Relaxed crystal structures

Cu4SeS (C2221), relaxed in r2SCAN:
{"group": "C222_1", "cell": {"a": 5.975, "b": 5.774, "c": 10.765}, "sites": [["S", "4a", 0.9211, 0, 0], ["Se", "4b", 0, 0.5898, 0.25], ["Cu", "8c", 0.2375, 0.1716, 0.0759], ["Cu", "8c", 0.344, 0.7503, 0.1627]]}
